Relaxed structures: amorphous SiO2/HfO2 with an oxide layer of 75% V and 25% Ra

Each slab has the added oxide between SiO2 below and HfO2 above. Learned potentials melted, quenched and relaxed it. DFT then relaxed only its middle, for up to 12 steps.

A slab (Hf24O113Ra2Si24V6), relaxed in r2SCAN:
169
Lattice="10.5 0 0 0 10.5 0 0 0 30" pbc="T T F"
O 1.002 2.716 5.348
O 2.104 0.169 5.41
O 2.278 7.878 5.369
O 9.487 4.816 5.465
O 1.642 5.239 5.476
O 3.65 2.209 5.613
O 10.461 9.365 5.672
Si 0.465 4.179 5.89
Si 2.14 1.703 5.962
Si 1.547 9.244 5.951
O 7.857 9.764 6.018
O 6.905 5.936 6.113
O 4.192 6.049 6.055
Si 2.596 6.413 6.074
O 9.032 7.354 6.056
O 5.622 3.816 6.212
Si 8.516 5.862 6.326
O 6.033 1.217 6.384
Si 9.152 8.893 6.484
Si 4.952 2.414 6.56
Si 5.515 5.344 6.728
Si 6.982 0.121 7.087
O 0.287 3.91 7.48
O 2.01 1.713 7.598
O 2.138 6.531 7.629
O 1.738 9.137 7.555
O 8.753 5.523 7.89
O 6.092 9.52 7.917
O 8.085 0.843 8.07
O 4.447 2.524 8.111
O 9.304 9.105 8.119
O 5.449 5.414 8.363
O 3.814 0.083 8.478
Si 2.284 7.912 8.452
Si 3.244 1.565 8.641
Si 9.769 4.477 8.58
O 3.886 8.082 8.7
Si 4.805 9.402 8.888
Si 8.821 10.298 9.129
O 8.923 3.313 9.27
O 0.148 5.279 9.655
Si 5.379 5.005 9.923
O 1.579 7.825 9.894
O 10.025 0.411 10.043
O 2.788 1.982 10.117
O 7.798 9.676 10.239
O 4.03 4.229 10.318
O 6.792 4.364 10.378
O 5.225 9.493 10.443
Si 8.175 3.576 10.677
O 5.25 6.368 10.859
Si 3.003 3.243 11.133
O 7.776 2.131 11.203
Si 0.291 4.945 11.225
Si 6.586 9.563 11.302
O 1.556 3.956 11.427
Si 1.197 7.803 11.458
Si 10.31 0.057 11.619
O 9.313 4.312 11.638
O 0.124 8.973 11.719
O 0.578 6.378 11.931
O 6.732 8.192 12.194
O 1.012 0.952 12.274
O 6.5 0.259 12.385
V 5.821 6.724 12.449
O 2.504 8.112 12.376
O 3.682 2.769 12.492
O 9.043 0.335 12.584
Si 7.738 1.304 12.592
O 6.856 5.576 12.904
O 4.47 6.894 13.618
O 7.649 2.336 13.782
Si 3.253 7.989 13.796
Si 1.194 1.077 13.897
O 4.01 9.35 14.249
V 3.682 3.196 14.292
O 5.243 3.962 14.281
O 2.706 4.436 14.324
O 0.921 9.986 14.352
O 2.553 1.592 14.5
O 10.43 1.838 14.588
Hf 7.172 4.014 14.739
O 9.689 7.757 14.83
O 2.143 7.643 14.991
O 6.799 8.815 15.074
O 9.253 4.311 15.319
V 0.641 8.607 15.285
O 7.209 6.096 15.445
O 5.652 0.774 15.499
V 7.978 7.6 15.543
V 5.291 9.733 15.452
V 10.219 3.043 15.861
O 4.016 2.77 16.229
O 1.251 3.593 16.265
O 6.761 3.223 16.401
O 0.4 9.097 16.835
O 4.787 9.259 17.021
O 8.269 7.794 17.101
O 9.671 2.471 17.363
Ra 4.936 6.216 17.481
Hf 2.562 2.594 17.577
Hf 5.518 2.65 17.82
Ra 10.376 6.126 18.127
O 3.741 3.889 18.443
O 3.979 1.182 18.504
O 1.419 1.042 18.711
O 6.573 1.023 18.682
O 6.267 4.234 18.734
O 1.608 8.061 18.815
O 1.281 3.879 18.861
O 6.174 8.094 18.916
Hf 5.298 9.912 18.986
Hf 0.257 9.594 19.11
Hf 10.368 2.412 19.369
O 9.421 0.616 19.636
O 9.302 8.441 19.614
O 8.443 5.963 19.729
O 3.661 6.168 19.921
O 8.722 3.048 20.186
O 3.774 9.599 20.249
Hf 7.542 7.714 20.317
Hf 7.619 1.151 20.448
Hf 2.657 4.419 20.351
Hf 7.251 4.497 20.403
Hf 2.706 0.973 20.461
Hf 2.568 7.709 20.478
O 3.568 2.682 20.743
O 6.619 9.816 20.76
O 1.299 6.112 20.901
O 1.211 9.725 20.866
O 1.053 2.445 20.973
O 6.366 2.621 20.97
O 6.293 6.198 21.004
O 7.597 0.908 22.549
O 2.35 0.912 22.561
O 2.353 4.41 22.568
O 7.6 4.415 22.552
O 2.35 7.905 22.561
O 7.598 7.907 22.556
O 5.07 0.9 22.749
O 10.325 7.908 22.749
O 10.326 0.91 22.751
O 5.076 4.403 22.758
O 10.327 4.407 22.755
O 5.074 7.901 22.755
Hf 0.944 2.659 23.049
Hf 6.187 2.652 23.033
Hf 0.944 6.158 23.046
Hf 6.193 6.154 23.043
Hf 0.941 9.658 23.041
Hf 6.188 9.653 23.038
Hf 3.606 0.9 24.146
Hf 8.853 0.907 24.135
Hf 8.854 4.407 24.138
Hf 3.606 7.899 24.146
Hf 8.857 7.907 24.138
Hf 3.609 4.401 24.151
O 2.314 2.652 24.524
O 7.562 2.66 24.5
O 2.314 6.159 24.523
O 7.563 6.158 24.517
O 2.314 9.657 24.512
O 7.562 9.663 24.507
O 4.758 2.647 24.568
O 10.002 2.656 24.57
O 4.758 6.149 24.573
O 10.003 6.159 24.564
O 4.757 9.65 24.571
O 10.003 9.658 24.564

A slab (Hf24O113Ra2Si24V6), relaxed in r2SCAN:
169
Lattice="10.5 0 0 0 10.5 0 0 0 30" pbc="T T F"
O 3.56 4.599 5.17
O 1.228 3.155 5.373
O 6.222 5.467 5.424
O 5.62 2.829 5.497
O 1.014 5.761 5.523
O 0.452 0.403 5.768
Si 5.069 4.354 5.817
Si 2.032 4.522 5.822
O 8.871 6.285 5.838
O 6.392 0.08 5.881
O 6.923 8.059 5.946
O 0.21 8.219 6.028
Si 7.275 6.494 6.179
Si 0.953 1.858 6.334
Si 10.4 6.647 6.324
Si 6.131 1.59 6.449
Si 10.399 9.663 6.7
Si 7.186 9.444 6.76
O 2.431 1.623 6.944
O 8.786 9.761 6.871
O 7.603 1.926 7.008
O 10.278 2.245 7.388
O 4.848 4.446 7.424
O 2.263 4.556 7.434
O 5.017 1.381 7.602
O 8.531 4.134 7.763
O 7.056 6.276 7.771
Si 8.781 2.547 7.895
O 0.083 6.417 7.935
Si 3.51 1.493 8.136
O 0.661 9.747 8.146
O 6.623 9.384 8.295
Si 3.548 4.322 8.393
Si 7.683 5.137 8.702
O 3.064 0.186 8.945
O 3.448 2.837 9.04
O 8.956 9.074 9.291
O 8.742 2.147 9.488
O 3.415 5.425 9.53
Si 10.339 6.311 9.531
Si 0.013 9.204 9.516
O 6.64 4.465 9.719
O 8.788 5.887 9.668
Si 7.444 9.362 9.701
O 0.531 7.742 9.88
O 4.851 9.157 10.392
O 7.322 0.256 10.497
V 3.604 10.345 10.632
O 0.553 5.509 10.769
O 7.141 8.183 10.768
Si 8.091 1.61 10.894
O 0.319 10.014 10.868
Si 3.97 5.547 11.037
O 5.13 6.642 10.983
O 4.216 1.15 11.302
Si 6.348 4.079 11.275
Si 5.65 8.086 11.358
O 6.964 2.612 11.471
O 4.73 4.174 11.47
O 2.571 9.587 11.883
O 2.805 6.054 11.992
O 9.144 1.372 12.115
Si 1.208 6.166 12.126
Si 1.005 9.307 12.179
O 6.972 5.045 12.431
O 0.752 7.72 12.473
O 5.439 8.463 12.887
O 0.844 5.184 13.347
Si 10.064 1.204 13.441
O 0.464 10.296 13.374
O 0.654 2.451 13.466
Si 6.344 5.213 13.929
O 5.109 6.213 14.081
O 3.005 8.213 14.219
Si 0.575 3.886 14.259
O 5.799 3.707 14.353
V 4.583 7.966 14.416
O 9.515 4.072 14.733
O 9.353 1.188 14.876
O 7.553 5.641 14.938
O 5.106 9.42 15.166
Ra 2.565 0.33 15.477
O 1.524 3.781 15.582
O 5.665 1.226 15.757
V 6.018 2.839 15.855
V 8.636 4.813 16.093
O 7.654 3.111 16.351
O 4.369 7.342 16.384
O 1.551 6.59 16.566
O 7.1 8.128 16.56
O 9.724 5.849 16.78
Hf 9.224 1.609 16.874
Hf 5.975 9.872 16.949
O 5.045 3.456 17.082
O 0.428 0.715 17.331
O 9.874 3.536 17.287
V 3.042 6.833 17.308
O 7.674 0.399 17.444
Hf 1.041 4.698 17.351
O 7.123 5.517 17.472
O 4.087 10.23 17.612
O 3.244 5.162 17.753
V 7.167 7.221 17.976
Hf 5.248 4.816 18.586
O 8.621 7.364 18.843
O 2.752 7.654 18.775
O 6.394 9.002 18.805
O 9.159 1.705 19.02
O 2.374 1.815 19.029
O 5.673 6.722 19.055
O 1.201 4.308 19.347
Hf 0.484 0.756 19.357
O 5.701 1.114 19.372
Hf 3.747 0.33 19.465
Hf 7.684 0.329 19.623
O 6.657 3.881 19.587
O 9.598 9.827 19.824
O 1.881 9.892 19.954
O 4.162 3.991 20.106
Ra 9.142 4.135 20.399
Hf 2.307 3.11 20.565
Hf 5.699 2.615 20.748
Hf 2.436 8.081 20.707
Hf 5.804 8.052 20.692
Hf 9.109 8.125 20.75
O 4.225 9.342 20.698
O 7.431 9.377 21.026
O 0.666 1.919 21.067
O 0.501 7.263 21.1
O 3.873 1.683 21.194
O 7.478 1.706 21.178
O 7.54 6.835 21.231
O 4.037 6.912 21.237
O 2.26 2.948 22.846
O 5.763 2.952 22.843
O 9.254 2.954 22.847
O 2.276 8.197 22.839
O 5.77 8.201 22.839
O 9.262 8.202 22.845
O 2.265 0.422 23.035
O 5.769 0.425 23.034
O 9.267 0.424 23.037
O 2.269 5.67 23.038
O 5.769 5.672 23.041
O 9.268 5.676 23.048
Hf 0.516 1.538 23.328
Hf 4.017 1.539 23.323
Hf 7.517 1.544 23.326
Hf 0.521 6.785 23.328
Hf 4.02 6.788 23.325
Hf 7.517 6.792 23.331
Hf 2.266 4.202 24.431
Hf 5.765 4.202 24.431
Hf 9.264 4.203 24.435
Hf 2.271 9.45 24.423
Hf 5.77 9.453 24.423
Hf 9.268 9.455 24.428
O 4.018 0.101 24.848
O 0.51 2.906 24.801
O 4.016 2.908 24.798
O 7.51 2.91 24.803
O 0.525 8.156 24.795
O 4.024 8.159 24.796
O 7.514 8.161 24.803
O 0.518 0.097 24.854
O 7.52 0.104 24.851
O 0.52 5.348 24.86
O 4.014 5.351 24.856
O 7.515 5.353 24.86

A slab (Hf24O113Ra2Si24V6), relaxed in r2SCAN:
169
Lattice="10.5 0 0 0 10.5 0 0 0 30" pbc="T T F"
O 8.038 7.598 5.295
O 9.515 9.741 5.317
O 1.297 8.131 5.38
O 1.598 0.231 5.545
O 1.614 5.299 5.498
O 8.597 4.931 5.68
O 2.584 2.646 5.794
O 6.602 9.758 5.774
Si 8.099 9.102 5.925
Si 0.568 9.525 5.878
Si 1.216 6.733 6.221
O 4.185 0.449 6.255
O 0.085 3.268 6.292
Si 1.607 3.85 6.302
Si 8.619 6.443 6.259
Si 2.69 1.112 6.377
O 10.165 6.702 6.66
Si 9.147 3.828 6.756
O 7.977 2.748 6.922
Si 5.559 10.349 6.913
O 8.351 9.051 7.536
O 0.426 9.484 7.504
O 7.773 6.522 7.632
O 2.138 6.81 7.556
O 6.371 1.012 7.661
O 2.039 4.202 7.821
O 2.243 1.185 7.947
O 9.152 0.88 8.122
Si 7.746 1.691 8.117
O 5.19 9.317 8.145
O 9.245 4.48 8.264
Si 9.56 9.828 8.292
Si 2.451 5.575 8.569
Si 8.066 5.465 8.812
O 4.051 5.562 8.814
O 6.657 4.666 8.891
Si 2.274 1.357 9.549
O 7.519 2.174 9.641
Si 5.204 4.731 9.661
Si 5.65 9.037 9.671
O 1.436 5.496 9.821
O 9.567 9.429 9.838
O 4.626 3.248 9.902
O 1.839 2.831 10.014
O 6.54 7.714 10.003
O 6.557 10.279 10.114
O 1.287 0.279 10.232
O 8.503 6.175 10.214
O 3.702 1.043 10.27
O 4.38 8.841 10.604
Si 1.249 4.157 10.721
Si 7.074 1.137 10.8
Si 4.428 2.203 11.139
Si 7.658 7.262 11.091
O 1.901 8.256 11.115
O 10.279 3.71 11.184
O 5.38 5.172 11.23
Si 9.193 9.795 11.376
Si 1.432 9.791 11.508
O 8.378 0.664 11.617
O 5.889 1.758 11.691
O 8.358 8.508 11.816
Si 3.369 8.591 11.803
O 7.928 3.858 12.05
O 2.125 4.587 11.994
O 0.027 9.874 12.279
O 2.779 10.015 12.431
O 3.647 2.63 12.507
V 6.631 4.918 12.512
O 7.199 6.569 12.508
Si 9.465 3.638 12.581
O 3.996 7.586 12.883
Si 2.824 3.839 13.224
O 9.559 2.284 13.443
O 9.958 4.891 13.495
O 3.833 4.891 13.943
O 6.283 4.607 14.015
O 1.737 6.506 14.086
V 3.338 6.559 14.185
O 1.673 3.561 14.348
O 5.922 10.244 14.715
V 0.407 4.712 15.04
Hf 9.356 1.61 15.304
O 9.974 6.358 15.507
O 9.199 10.157 15.63
O 3.816 7.158 15.704
O 3.286 10.161 15.809
O 9.97 3.662 15.883
Ra 7.408 7.794 15.937
V 4.95 0.057 15.981
O 1.341 8.406 16.021
O 7.872 2.321 16.386
O 0.425 1.362 16.527
O 1.386 5.311 16.481
O 7.519 5.146 16.629
V 0.604 6.955 16.665
O 5.211 1.545 16.841
Hf 0.171 9.977 16.999
Hf 3.172 8.527 17.127
O 5.236 9.232 17.131
V 7.867 3.764 17.383
O 9.85 7.921 17.465
O 1.641 7.081 18.35
O 1.861 9.717 18.39
Ra 1.071 3.064 18.597
O 6.663 3.4 18.637
O 9.068 3.919 18.63
O 4.126 7.554 18.594
O 6.984 7.558 18.721
Hf 5.498 1.688 18.808
O 9.752 10.102 18.773
O 6.871 0.082 18.948
O 4.267 0.194 19.296
O 3.938 2.919 19.258
Hf 5.568 8.904 19.319
Hf 0.05 8.179 19.45
O 9.671 6.447 19.747
Hf 3.071 6.983 20.259
Hf 8.351 10.498 20.332
O 9.203 1.793 20.435
Hf 7.946 3.336 20.366
Hf 7.91 6.994 20.394
Hf 2.653 10.3 20.366
O 4.567 5.696 20.555
O 2.048 5.077 20.68
O 1.798 1.525 20.826
O 6.53 1.924 20.814
Hf 3.741 4.01 20.824
O 1.518 8.557 20.83
O 4.056 8.691 20.787
O 9.216 8.717 20.81
O 7.186 5.159 20.905
O 6.761 8.781 20.95
O 2.767 3.449 22.53
O 8.019 3.448 22.534
O 2.77 6.949 22.527
O 8.021 6.947 22.533
O 2.769 10.449 22.528
O 8.02 10.449 22.532
O 0.239 3.449 22.725
O 5.489 3.447 22.724
O 0.241 6.949 22.724
O 5.494 6.948 22.724
O 0.241 10.449 22.721
O 5.492 10.449 22.725
Hf 1.355 1.7 23.012
Hf 6.607 1.699 23.017
Hf 1.355 5.2 23.011
Hf 6.606 5.197 23.015
Hf 1.357 8.699 23.009
Hf 6.608 8.698 23.014
Hf 4.019 3.446 24.115
Hf 9.27 3.448 24.118
Hf 4.02 6.947 24.111
Hf 9.271 6.948 24.117
Hf 4.02 10.447 24.114
Hf 9.272 10.447 24.115
O 2.724 1.7 24.486
O 5.166 1.698 24.541
O 7.976 1.7 24.492
O 10.418 1.697 24.538
O 2.723 5.203 24.485
O 5.165 5.196 24.537
O 7.974 5.2 24.491
O 10.417 5.199 24.539
O 2.725 8.702 24.484
O 5.166 8.697 24.537
O 7.975 8.701 24.49
O 10.418 8.699 24.537

A slab (Hf24O113Ra2Si24V6), relaxed in r2SCAN:
169
Lattice="10.5 0 0 0 10.5 0 0 0 30" pbc="T T F"
O 6.117 7.909 5.229
O 3.55 8.438 5.168
O 8.722 7.001 5.4
O 0.806 8.001 5.362
O 2.307 5.9 5.609
O 5.354 0.035 5.827
Si 2.321 7.546 5.79
O 6.654 5.325 5.87
Si 4.986 8.916 5.854
Si 7.18 6.887 5.96
O 6.625 2.439 6.232
Si 10.06 7.42 6.266
O 7.717 10.283 6.696
Si 6.469 0.862 6.752
O 0.992 3.598 6.803
Si 6.401 3.985 6.813
Si 1.484 5.181 6.857
O 0.138 6.085 7.027
O 9.618 8.591 7.318
O 4.889 4.062 7.382
O 7.299 7.582 7.446
O 2.421 7.739 7.405
O 4.834 8.659 7.461
Si 8.091 9.01 7.683
O 7.447 4.266 8.012
Si 1.266 2.675 8.138
O 2.571 5.163 8.083
O 2.777 10.134 8.248
O 0.709 1.144 8.25
O 2.889 2.609 8.329
Si 3.432 8.661 8.255
O 6.251 1.048 8.377
Si 3.678 4.028 8.449
Si 1.549 0.119 9.193
O 7.67 9.385 9.18
O 0.614 3.478 9.383
Si 7.007 0.293 9.607
Si 7.562 4.76 9.551
O 3.801 8.118 9.685
O 0.712 9.319 9.722
O 9.114 5.093 9.911
O 4.124 4.144 10.014
O 8.294 1.134 10.1
O 6.56 5.933 10.089
O 7.151 3.444 10.377
O 2.083 0.835 10.609
Si 10.264 4.14 10.582
O 5.94 0.141 10.802
Si 8.089 2.37 11.124
Si 0.62 8.471 11.115
Si 3.44 7.884 11.213
O 1.88 7.454 11.272
O 9.707 7.785 11.343
O 9.53 2.963 11.437
Si 4.269 3.759 11.616
Si 5.965 6.12 11.616
O 0.659 4.902 11.655
O 4.609 2.17 11.83
O 4.564 6.938 11.777
O 3.493 9.357 11.974
Si 5.798 1.093 12.127
V 2.328 0.09 12.206
O 5.513 4.664 12.177
O 0.923 9.616 12.311
O 7.192 1.892 12.354
O 7.073 6.984 12.423
O 2.937 4.072 12.455
V 8.669 7.69 12.824
Si 1.44 4.458 13.036
O 5.6 0.147 13.4
O 8.904 9.286 13.509
O 2.679 0.815 13.675
O 9.33 6.693 13.836
O 0.74 3.313 13.898
O 1.478 5.839 13.942
O 7.931 0.863 14.574
Si 9.166 10.327 14.819
O 10.468 0.758 14.892
V 6.255 0.634 15.052
Si 3.164 0.919 15.329
O 4.673 1.498 15.348
V 1.139 5.995 15.695
Hf 0.427 2.483 15.83
O 6.151 9.833 15.928
O 2.365 2.116 15.961
O 8.992 9.434 16.123
O 2.951 10.031 16.113
O 1.292 4.425 16.315
O 2.339 7.056 16.312
O 10.123 6.477 16.404
O 6.852 2.006 16.474
O 9.153 3.47 16.514
V 7.721 3.13 17.372
Hf 9.129 7.949 17.368
O 7.215 7.555 17.524
Hf 2.646 8.641 17.587
O 6.475 4.421 17.653
O 0.431 1.774 17.792
O 0.589 8.646 17.939
O 4.56 8.793 18.127
Ra 5.036 1.109 18.217
O 7.904 2.423 18.89
Ra 0.977 4.677 19.028
O 4.343 5.803 19.082
Hf 6.165 8.164 19.078
V 5.783 4.97 19.181
O 2.292 7.229 19.257
O 2.689 2.509 19.39
O 9.076 7.983 19.443
O 6.995 9.908 19.398
O 2.389 10.005 19.375
Hf 1.04 1.243 19.576
O 9.02 4.747 19.706
O 6.706 6.252 19.871
Hf 0.636 8.339 19.968
O 5.403 3.637 20.175
O 10.276 10.19 20.394
O 10.437 2.559 20.576
O 4.701 8.196 20.775
O 4.749 1.017 20.856
Hf 8.572 3.064 20.855
O 0.118 6.654 20.895
Hf 3.342 6.682 20.9
Hf 8.329 9.949 20.904
Hf 8.644 6.349 20.954
Hf 3.661 2.76 21.081
Hf 3.588 9.959 21.109
O 2.791 4.726 21.331
O 7.721 1.249 21.492
O 7.607 8.19 21.546
O 2.281 1.152 21.552
O 2.182 8.306 21.552
O 7.629 4.675 21.678
O 3.512 2.961 23.183
O 8.761 2.958 23.182
O 3.513 6.45 23.182
O 8.761 6.455 23.181
O 3.515 9.951 23.177
O 8.768 9.953 23.181
O 0.982 2.954 23.373
O 6.233 2.955 23.376
O 0.983 6.453 23.373
O 6.234 6.453 23.378
O 0.988 9.954 23.38
O 6.238 9.952 23.37
Hf 2.099 1.205 23.663
Hf 7.351 1.205 23.658
Hf 2.103 4.704 23.664
Hf 7.351 4.704 23.664
Hf 2.102 8.202 23.66
Hf 7.354 8.203 23.664
Hf 4.764 2.954 24.769
Hf 10.013 2.954 24.767
Hf 4.765 6.452 24.77
Hf 10.016 6.453 24.767
Hf 4.767 9.951 24.762
Hf 10.015 9.953 24.769
O 3.468 1.206 25.133
O 8.716 1.207 25.135
O 3.469 4.711 25.143
O 8.72 4.711 25.14
O 3.471 8.204 25.132
O 8.722 8.206 25.139
O 0.658 1.205 25.191
O 5.909 1.201 25.183
O 0.663 4.701 25.19
O 5.913 4.7 25.194
O 0.664 8.201 25.19
O 5.914 8.205 25.19

A slab (Hf24O113Ra2Si24V6), relaxed in r2SCAN:
169
Lattice="10.5 0 0 0 10.5 0 0 0 30" pbc="T T F"
O 10.174 3.996 5.198
O 0.719 6.55 5.266
O 10.313 9.225 5.358
O 7.575 3.194 5.5
O 9.475 1.37 5.589
O 2.319 4.42 5.576
O 6.128 1.006 5.676
Si 0.816 5 5.83
Si 9.132 2.937 5.906
O 4.923 3.544 5.85
Si 0.765 8.012 5.969
O 2.261 8.677 6.029
O 4.152 6.164 6.118
Si 10.264 0.127 6.243
Si 6.217 2.586 6.177
Si 3.755 4.588 6.349
O 5.412 8.695 6.252
O 3.888 0.28 6.429
O 1.303 0.606 6.459
Si 5.433 10.312 6.57
Si 2.505 10.096 6.832
Si 4.936 7.294 6.995
O 0.504 5.069 7.428
O 6.242 6.45 7.442
O 9.269 3.171 7.51
O 0.287 7.834 7.514
O 9.679 10.195 7.706
O 6.409 2.52 7.802
O 3.454 4.271 7.913
O 8.171 8.088 7.863
O 6.099 10.469 8.053
Si 9.75 4.507 8.295
O 4.032 7.667 8.299
Si 9.619 8.668 8.263
O 8.523 5.543 8.422
Si 7.463 6.754 8.435
O 2.544 9.824 8.424
Si 6.594 1.3 8.863
Si 3.296 8.696 9.331
O 8.116 0.917 9.459
Si 3.088 4.105 9.485
O 2.52 2.589 9.796
O 10.037 4.036 9.758
O 9.705 9.114 9.819
O 1.901 5.147 9.908
O 6.958 7.05 9.932
Si 9.409 0.218 10.216
O 0.265 1.157 10.153
O 5.796 1.637 10.215
O 4.401 9.434 10.255
O 2.285 7.956 10.376
O 4.322 4.509 10.468
Si 0.587 4.727 10.748
Si 1.415 2.047 10.892
O 10.311 5.963 11.408
Si 6.779 6.941 11.532
O 0.895 3.434 11.629
Si 5.954 1.586 11.841
O 6.376 5.39 11.841
Si 4.694 9.277 11.848
O 9.108 10.481 11.797
Si 5.049 4.449 11.926
Si 2.105 7.943 12.015
O 5.675 7.999 12.039
O 2.04 1.338 12.209
O 5.155 2.897 12.34
O 8.154 7.365 12.293
O 5.336 0.172 12.361
O 7.431 1.862 12.439
O 0.583 8.409 12.404
O 2.154 6.423 12.633
V 9.861 7.132 12.631
O 3.296 8.882 12.59
V 8.814 1.006 13.197
O 4.293 5.031 13.246
O 10.346 1.838 13.582
Si 1.49 1.909 13.682
V 2.646 5.147 13.807
O 2.021 3.5 13.893
O 10.01 6.438 14.054
O 8.319 0.043 14.327
O 2.089 1.074 14.885
O 2.715 5.646 15.305
O 0.348 9.738 15.712
O 8.236 2.738 15.934
O 0.618 2.605 16.396
V 0.872 0.974 16.471
O 8.703 8.305 16.644
Ra 3.717 2.796 16.722
Ra 9.21 5.567 16.807
V 10.11 8.991 17.099
V 7.33 2.486 17.267
O 6.486 0.974 17.418
O 6.211 3.833 17.355
O 0.593 7.59 17.454
O 10.101 0.411 17.638
O 2.114 0.784 17.609
O 8.098 2.819 18.812
O 2.765 2.965 19.066
O 7.578 5.901 19.13
O 2.291 5.776 19.248
O 10.132 9.122 19.21
O 10.274 5.625 19.272
O 5.067 5.84 19.29
O 2.134 9.184 19.299
O 4.943 9.21 19.261
O 7.44 9.175 19.25
Hf 6.198 0.345 19.426
Hf 0.94 0.369 19.414
O 5.35 2.293 19.418
O 0.153 2.324 19.495
Hf 6.319 4.179 19.517
Hf 1.08 7.444 19.545
Hf 6.302 7.525 19.693
Hf 1.222 4.08 19.781
O 2.53 0.704 20.71
O 7.787 0.701 20.666
Hf 9.039 2.35 20.738
Hf 3.764 2.37 20.746
Hf 3.662 5.818 20.807
Hf 8.911 5.78 20.79
Hf 3.567 9.327 20.766
Hf 8.837 9.286 20.771
O 7.763 4.027 20.963
O 2.529 7.521 21.064
O 7.736 7.509 21.118
O 10.253 0.423 21.183
O 5.022 0.475 21.2
O 5.059 4.113 21.201
O 10.276 7.5 21.19
O 2.508 4.084 21.289
O 10.268 4.08 21.3
O 5.039 7.546 21.265
O 3.881 2.301 22.902
O 9.132 2.303 22.907
O 3.873 5.787 22.905
O 9.123 5.787 22.907
O 3.88 9.291 22.904
O 9.132 9.291 22.905
O 1.156 2.293 23.097
O 6.407 2.296 23.099
O 1.149 5.789 23.101
O 6.399 5.795 23.106
O 1.156 9.288 23.093
O 6.402 9.292 23.1
Hf 0.042 0.54 23.387
Hf 5.291 0.546 23.388
Hf 0.032 4.04 23.392
Hf 5.285 4.044 23.392
Hf 0.037 7.538 23.389
Hf 5.286 7.543 23.392
Hf 2.623 2.292 24.484
Hf 7.874 2.295 24.489
Hf 2.618 5.788 24.488
Hf 7.869 5.793 24.492
Hf 2.622 9.288 24.484
Hf 7.872 9.292 24.486
O 1.475 0.538 24.912
O 3.914 0.544 24.853
O 6.725 0.544 24.915
O 9.165 0.545 24.853
O 1.468 4.039 24.918
O 3.909 4.041 24.863
O 6.718 4.044 24.921
O 9.159 4.044 24.868
O 1.471 7.541 24.917
O 3.91 7.54 24.859
O 6.721 7.547 24.922
O 9.162 7.54 24.858
